Relaxed structures: P41212 SiO2(001) on P2/c GdTaO4(11-1)

4 cells of SiO2(001) on 2 of GdTaO4(11-1), with [110] along [101]; the film is strained by −0.4% and −4.4% in the plane and +0.3% along its normal. The learned potential PET-MAD placed the film on the substrate, for up to three pairs of terminations. DFT then relaxed up to 6 Å on each side of the interface, with the rest of the substrate held and the rest of the film rigid, and the same atoms of each slab alone.

The interface (24 Gd, 184 O, 44 Si and 24 Ta atoms), relaxed in r2SCAN+rVV10:
276
Lattice="6.959 0 0 -0.2777 13.4313 0 0 0 50.4" pbc="T T F"
O 2.691 3.651 6.68
O 6.031 10.367 6.68
O 5.067 6.422 6.994
O 1.448 13.138 6.994
O 6.576 4.017 7.114
O 2.958 10.733 7.114
O 4.558 0.164 7.422
O 0.94 6.879 7.422
O -0.021 1.599 7.8
Ta 1.391 2.983 7.818
Gd 3.042 6.039 7.817
O 3.32 8.315 7.8
Ta 4.731 9.698 7.818
Gd 6.383 12.755 7.817
Gd 4.833 2.495 7.896
Ta 6.455 5.742 7.939
Gd 1.214 9.211 7.896
Ta 2.837 12.458 7.939
O 2.727 2.035 8.762
O 6.067 8.75 8.762
O 1.343 4.57 8.87
O 4.663 4.595 8.9
O 1.045 11.311 8.9
O 4.684 11.286 8.87
O 6.349 6.176 9.89
O 2.73 12.892 9.89
O 5.127 2.012 10.102
O 2.987 6.365 10.067
O 1.509 8.728 10.102
O 6.328 13.08 10.067
O 0.88 2.491 10.751
Ta 4.647 5.11 10.795
O 4.221 9.207 10.751
Ta 1.028 11.825 10.795
Gd 2.999 1.565 10.933
Gd 6.339 8.281 10.933
Gd 1.168 4.823 11.082
Gd 4.509 11.539 11.082
Ta 6.493 1.282 11.161
O 3.285 3.913 11.23
Ta 2.875 7.997 11.161
O 6.626 10.629 11.23
O 6.024 4.366 11.826
O 2.406 11.082 11.826
O 1.217 0.072 11.882
O 4.557 6.788 11.882
O 4.766 0.2 12.06
O 1.148 6.915 12.06
O 6.367 1.757 13.079
O 2.748 8.473 13.079
O 2.957 1.885 13.257
O 1.49 4.307 13.313
O 6.298 8.6 13.257
O 4.831 11.022 13.313
O 4.215 4.76 13.947
O 0.597 11.476 13.947
Ta 4.662 0.689 13.978
Ta 1.044 7.405 13.978
Gd 6.332 3.861 14.111
Gd 2.714 10.577 14.111
Gd 1.182 0.369 14.207
Gd 4.523 7.085 14.207
Ta 2.853 3.542 14.34
Ta 6.193 10.257 14.34
O 6.64 6.186 14.371
O 3.021 12.902 14.371
O 2.406 6.64 15.004
O 5.747 13.355 15.004
O 4.558 2.346 15.06
O 0.939 9.062 15.06
O 1.148 2.474 15.238
O 4.489 9.189 15.238
O 2.748 4.031 16.257
O 6.089 10.746 16.257
O 6.298 4.158 16.435
O 2.679 10.874 16.435
O 4.831 6.58 16.491
O 1.212 13.296 16.491
O 4.215 0.318 17.125
O 0.597 7.034 17.125
Ta 1.044 2.963 17.156
Ta 4.384 9.679 17.156
Gd 2.714 6.135 17.289
Gd 6.054 12.851 17.289
Gd 4.523 2.643 17.385
Gd 0.905 9.359 17.385
O 6.64 1.744 17.549
Ta 6.193 5.815 17.518
O 3.021 8.46 17.549
Ta 2.575 12.531 17.518
O 2.406 2.198 18.182
O 0.939 4.62 18.238
O 5.747 8.913 18.182
O 4.28 11.335 18.238
O 4.488 4.747 18.416
O 0.87 11.463 18.416
O 6.089 6.305 19.435
O 2.471 13.02 19.435
O 2.75 6.447 19.601
O 1.251 8.878 19.635
O 4.814 2.046 19.697
O 5.984 13.171 19.662
O 3.986 9.366 20.236
Ta 0.764 11.92 20.346
O 0.524 2.481 20.374
Ta 4.378 5.218 20.386
Gd 2.659 1.685 20.491
O 2.985 3.955 20.462
Gd 0.91 4.898 20.468
Gd 6.102 8.437 20.455
Gd 4.234 11.686 20.54
Ta 2.656 8.119 20.598
O 6.358 10.728 20.666
Ta 6.1 1.321 20.818
O 5.799 4.307 21.206
O 4.438 7.02 21.34
O 2.138 11.121 21.314
O 0.845 0.084 21.521
O 0.98 7.021 21.481
O 4.346 0.406 21.712
O 2.581 8.515 22.542
O 1.179 4.209 22.601
O 3.872 4.948 22.642
O 4.573 11.117 22.689
O 6.004 1.69 22.946
O 2.445 1.977 22.936
O 6.391 8.814 22.955
Ta 0.96 7.438 23.381
O 0.438 11.399 23.441
Gd 5.968 4.069 23.483
O 6.493 6.293 23.54
Ta 3.999 1.088 23.617
Gd 2.558 10.644 23.572
Gd 4.395 7.258 23.661
Gd 0.716 0.153 23.762
Ta 2.589 4.187 23.777
O 2.574 12.976 23.83
Ta 5.782 10.445 23.968
O 2.215 6.176 24.185
O 4.105 2.986 24.34
O 4.32 9.334 24.593
O 1.425 8.822 24.784
O 5.389 12.431 24.759
O 1.06 3.459 25.069
O 4.813 5.502 25.062
O 4.133 0.795 25.593
O 6.567 10.348 25.834
Si 4.429 12.783 26.03
Si 0.672 9.219 26.183
O 0.086 1.362 26.417
O 3.345 11.574 26.374
Si 0.446 2.977 26.472
Si 4.897 4.979 26.548
O -0.089 7.865 26.642
O 6.03 3.802 26.699
O 3.378 4.488 26.843
O 1.789 9.665 27.263
O 5.236 12.912 27.433
O 1.459 3.037 27.733
O 5.23 6.103 27.661
Si 3.011 10.63 27.69
Si 6.691 0.504 27.799
Si 6.468 7.076 27.984
Si 2.872 3.687 28.14
O 4.262 9.732 28.192
O 0.762 13.115 28.224
O 0.802 6.197 28.394
O 4.077 2.695 28.519
O 6.26 1.435 29.043
O 2.571 11.481 28.999
O 6.05 8.076 29.174
O 2.655 4.638 29.42
Si 5.107 9.346 29.522
Si 1.623 12.676 29.517
Si 5.25 2.553 29.623
Si 1.733 5.929 29.679
O 2.829 0.48 29.978
O 6.165 3.851 29.966
O 2.675 7.189 29.98
O 6.064 10.561 29.97
O 4.21 9.025 30.829
O 0.722 12.314 30.814
O 4.491 2.194 30.999
O 0.826 5.68 30.982
Si 3.151 1.334 31.299
Si 6.561 4.692 31.299
Si 3.012 8.05 31.299
Si 6.422 11.408 31.299
O 1.884 2.232 31.729
O 5.294 5.589 31.729
O 1.745 8.947 31.729
O 5.155 12.305 31.729
O 3.556 0.443 32.58
O 0.007 3.801 32.58
O 3.417 7.159 32.58
O -0.132 10.517 32.58
Si 0.961 2.574 33.005
Si 4.371 5.932 33.005
Si 0.822 9.29 33.005
Si 4.232 12.648 33.005
O 0.031 1.326 33.415
O 3.441 4.684 33.415
O -0.108 8.042 33.415
O 3.302 11.4 33.415
O 1.833 2.907 34.32
O 5.244 6.264 34.32
O 1.695 9.622 34.32
O 5.105 12.98 34.32
Si 6.63 0.476 34.738
Si 3.081 3.834 34.738
Si 6.491 7.192 34.738
Si 2.942 10.55 34.738
O 4.347 2.936 35.169
O 0.798 6.294 35.169
O 4.208 9.652 35.169
O 0.659 13.009 35.169
O 6.225 1.366 36.02
O 2.676 4.724 36.02
O 6.086 8.082 36.02
O 2.537 11.44 36.02
Si 5.272 2.594 36.444
Si 1.723 5.951 36.444
Si 5.133 9.309 36.444
Si 1.584 12.667 36.444
O 2.794 0.482 36.855
O 6.204 3.84 36.855
O 2.655 7.198 36.855
O 6.065 10.556 36.855
O 4.399 2.261 37.76
O 0.85 5.619 37.76
O 4.26 8.977 37.76
O 0.711 12.335 37.76
Si 3.151 1.334 38.177
Si 6.561 4.692 38.177
Si 3.012 8.05 38.177
Si 6.422 11.408 38.177
O 1.884 2.232 38.606
O 5.294 5.589 38.606
O 1.745 8.947 38.606
O 5.155 12.305 38.606
O 3.532 0.427 39.458
O -0.017 3.785 39.458
O 3.393 7.143 39.458
O -0.156 10.501 39.458
Si 0.937 2.55 39.868
Si 4.347 5.908 39.868
Si 0.798 9.265 39.868
Si 4.208 12.623 39.868
O 0.011 1.284 40.245
O 3.421 4.642 40.245
O -0.128 8 40.245
O 3.282 11.358 40.245
O 1.784 2.894 41.202
O 5.194 6.252 41.202
O 1.645 9.61 41.202
O 5.055 12.968 41.202
Si 6.597 0.456 41.591
Si 3.048 3.814 41.591
Si 6.458 7.171 41.591
Si 2.909 10.529 41.591
O 4.301 2.887 42.015
O 0.752 6.245 42.015
O 4.162 9.603 42.015
O 0.613 12.961 42.015
O 6.268 1.462 42.812
O 2.72 4.82 42.812
O 6.13 8.178 42.812
O 2.581 11.536 42.812
Si 5.58 2.897 42.987
Si 2.031 6.254 42.987
Si 5.441 9.612 42.987
Si 1.892 12.97 42.987
O 2.727 0.723 43.745
O 6.137 4.08 43.745
O 2.588 7.438 43.745
O 5.998 10.796 43.745

The strained slab of P41212 SiO2(001) alone (88 O and 44 Si atoms), relaxed in r2SCAN+rVV10:
132
Lattice="6.959 0 0 -0.2777 13.4313 0 0 0 33.6" pbc="T T F"
O 5.321 6.199 7.416
O 5.184 12.916 7.417
Si 5.146 5.356 8.662
Si 5.008 12.072 8.662
O 6.422 4.184 8.867
O 6.283 10.9 8.867
O 3.765 4.503 8.984
O 3.627 11.22 8.985
Si 0.334 2.995 9.283
Si 0.196 9.71 9.282
O 6.707 1.549 9.357
O 6.569 8.264 9.355
O 1.809 3.07 9.801
O 1.671 9.787 9.8
O 5.289 6.094 10.165
O 5.149 12.809 10.166
Si 3.172 3.854 10.303
Si 3.034 10.57 10.303
Si 6.526 0.445 10.559
Si 6.388 7.161 10.559
O 0.851 6.456 10.84
O 0.712 13.172 10.84
O 4.248 2.82 10.934
O 4.11 9.537 10.934
O 2.684 4.767 11.547
O 2.546 11.483 11.547
O 6.126 1.285 11.886
O 5.988 8.001 11.886
Si 1.759 5.971 12.076
Si 1.62 12.687 12.076
Si 5.205 2.57 12.21
Si 5.066 9.286 12.21
O 2.862 0.464 12.539
O 6.184 3.819 12.527
O 2.723 7.18 12.539
O 6.045 10.535 12.527
O 0.866 5.576 13.376
O 0.727 12.292 13.376
O 4.364 2.334 13.554
O 4.225 9.05 13.554
Si 3.149 1.325 13.858
Si 6.559 4.683 13.858
Si 3.01 8.04 13.858
Si 6.42 11.398 13.858
O 1.882 2.222 14.287
O 5.292 5.58 14.287
O 1.743 8.938 14.287
O 5.153 12.296 14.287
O 3.554 0.434 15.139
O 0.005 3.792 15.139
O 3.415 7.149 15.139
O -0.134 10.507 15.139
Si 0.959 2.565 15.563
Si 4.369 5.923 15.563
Si 0.82 9.28 15.563
Si 4.23 12.638 15.563
O 0.028 1.317 15.974
O 3.438 4.675 15.974
O -0.11 8.033 15.974
O 3.3 11.391 15.974
O 1.831 2.897 16.878
O 5.241 6.255 16.878
O 1.692 9.613 16.878
O 5.102 12.971 16.878
Si 6.628 0.467 17.297
Si 3.079 3.825 17.297
Si 6.489 7.182 17.297
Si 2.94 10.54 17.297
O 4.345 2.926 17.727
O 0.796 6.284 17.727
O 4.206 9.642 17.727
O 0.657 13 17.727
O 6.223 1.357 18.579
O 2.674 4.715 18.579
O 6.084 8.072 18.579
O 2.535 11.43 18.579
Si 5.269 2.584 19.003
Si 1.72 5.942 19.003
Si 5.131 9.3 19.003
Si 1.582 12.658 19.003
O 2.791 0.473 19.414
O 6.202 3.831 19.414
O 2.653 7.188 19.414
O 6.063 10.546 19.414
O 4.396 2.252 20.319
O 0.848 5.609 20.319
O 4.258 8.967 20.319
O 0.709 12.325 20.319
Si 3.149 1.325 20.736
Si 6.559 4.683 20.736
Si 3.01 8.04 20.736
Si 6.42 11.398 20.736
O 1.882 2.222 21.165
O 5.292 5.58 21.165
O 1.743 8.938 21.165
O 5.153 12.296 21.165
O 3.529 0.418 22.017
O -0.02 3.776 22.017
O 3.39 7.133 22.017
O -0.158 10.491 22.017
Si 0.935 2.54 22.427
Si 4.345 5.898 22.427
Si 0.796 9.256 22.427
Si 4.206 12.614 22.427
O 0.009 1.275 22.804
O 3.419 4.633 22.804
O -0.13 7.99 22.804
O 3.28 11.348 22.804
O 1.782 2.885 23.761
O 5.192 6.243 23.761
O 1.643 9.601 23.761
O 5.053 12.958 23.761
Si 6.595 0.446 24.149
Si 3.046 3.804 24.149
Si 6.456 7.162 24.149
Si 2.907 10.52 24.149
O 4.299 2.878 24.574
O 0.75 6.236 24.574
O 4.16 9.594 24.574
O 0.611 12.951 24.574
O 6.266 1.453 25.371
O 2.717 4.811 25.371
O 6.127 8.168 25.371
O 2.578 11.526 25.371
Si 5.577 2.887 25.546
Si 2.029 6.245 25.546
Si 5.439 9.603 25.546
Si 1.89 12.961 25.546
O 2.725 0.713 26.303
O 6.135 4.071 26.303
O 2.586 7.429 26.303
O 5.996 10.787 26.303

The strained slab of P41212 SiO2(001) alone (88 O and 44 Si atoms), relaxed in r2SCAN+rVV10:
132
Lattice="6.959 0 0 -0.2777 13.4313 0 0 0 33.6" pbc="T T F"
O 1.098 6.303 7.207
O 0.959 13.022 7.209
Si 0.3 6.221 8.487
Si 0.161 12.939 8.487
O 6.199 0.683 8.774
O 6.062 7.398 8.774
O 3.403 1.396 8.896
O 6.393 4.874 8.948
O 3.266 8.11 8.896
O 6.255 11.591 8.947
Si 4.946 1.344 9.413
Si 4.809 8.059 9.412
O 1.292 6.443 9.913
O 1.152 13.16 9.914
O 5.234 2.753 10.116
O 5.096 9.469 10.115
Si 2.653 0.686 10.156
Si 2.514 7.401 10.155
Si 6.266 3.999 10.254
Si 6.128 10.715 10.253
O 4.291 0.138 10.647
O 4.153 6.853 10.646
O 0.728 3.377 10.69
O 0.59 10.094 10.69
O 2.42 1.602 11.467
O 5.724 4.891 11.518
O 2.281 8.318 11.466
O 5.584 11.606 11.517
Si 1.599 2.903 11.936
Si 1.46 9.619 11.936
Si 5.008 6.239 11.957
Si 4.869 12.954 11.957
O 6.162 0.704 12.36
O 2.625 4.073 12.368
O 6.023 7.42 12.36
O 2.486 10.789 12.368
O 4.062 6.012 13.232
O 3.923 12.728 13.232
O 0.713 2.588 13.257
O 0.574 9.303 13.256
Si 6.45 1.619 13.667
Si 2.901 4.977 13.667
Si 6.311 8.335 13.667
Si 2.762 11.692 13.667
O 5.184 2.516 14.096
O 1.635 5.874 14.096
O 5.045 9.232 14.096
O 1.496 12.59 14.096
O 6.855 0.728 14.948
O 3.306 4.086 14.948
O 6.716 7.443 14.948
O 3.167 10.801 14.948
Si 4.26 2.859 15.372
Si 0.711 6.217 15.372
Si 4.121 9.574 15.372
Si 0.572 12.932 15.372
O 3.33 1.611 15.783
O 6.74 4.969 15.783
O 3.191 8.327 15.783
O 6.601 11.685 15.783
O 5.133 3.191 16.688
O 1.584 6.549 16.688
O 4.994 9.907 16.688
O 1.445 13.265 16.688
Si 2.97 0.761 17.106
Si 6.38 4.119 17.106
Si 2.831 7.476 17.106
Si 6.241 10.834 17.106
O 0.687 3.221 17.537
O 4.098 6.578 17.537
O 0.549 9.936 17.537
O 3.959 13.294 17.537
O 2.565 1.651 18.388
O 5.975 5.009 18.388
O 2.427 8.367 18.388
O 5.837 11.724 18.388
Si 1.612 2.878 18.812
Si 5.022 6.236 18.812
Si 1.473 9.594 18.812
Si 4.883 12.952 18.812
O 6.093 0.767 19.223
O 2.544 4.125 19.223
O 5.954 7.482 19.223
O 2.405 10.84 19.223
O 0.739 2.546 20.128
O 4.149 5.904 20.128
O 0.6 9.261 20.128
O 4.01 12.619 20.128
Si 6.45 1.619 20.545
Si 2.901 4.977 20.545
Si 6.311 8.335 20.545
Si 2.762 11.692 20.545
O 5.184 2.516 20.974
O 1.635 5.874 20.974
O 5.045 9.232 20.974
O 1.496 12.59 20.974
O 6.843 0.719 21.826
O 3.294 4.076 21.826
O 6.704 7.434 21.826
O 3.155 10.792 21.826
Si 4.241 2.839 22.24
Si 0.692 6.197 22.24
Si 4.102 9.555 22.24
Si 0.553 12.912 22.24
O 3.321 1.58 22.642
O 6.731 4.938 22.642
O 3.182 8.296 22.642
O 6.592 11.654 22.642
O 5.104 3.175 23.563
O 1.555 6.533 23.563
O 4.965 9.891 23.563
O 1.416 13.249 23.563
Si 2.96 0.739 23.97
Si 6.369 4.097 23.97
Si 2.821 7.455 23.97
Si 6.231 10.812 23.97
O 0.7 3.227 24.398
O 4.11 6.585 24.398
O 0.561 9.942 24.398
O 3.971 13.3 24.398
O 2.496 1.635 25.238
O 5.906 4.993 25.238
O 2.357 8.351 25.238
O 5.767 11.708 25.238
Si 1.001 2.137 25.552
Si 4.412 5.495 25.552
Si 0.863 8.853 25.552
Si 4.273 12.211 25.552
O -0.014 1.601 26.53
O 3.396 4.959 26.53
O -0.153 8.317 26.53
O 3.257 11.675 26.53
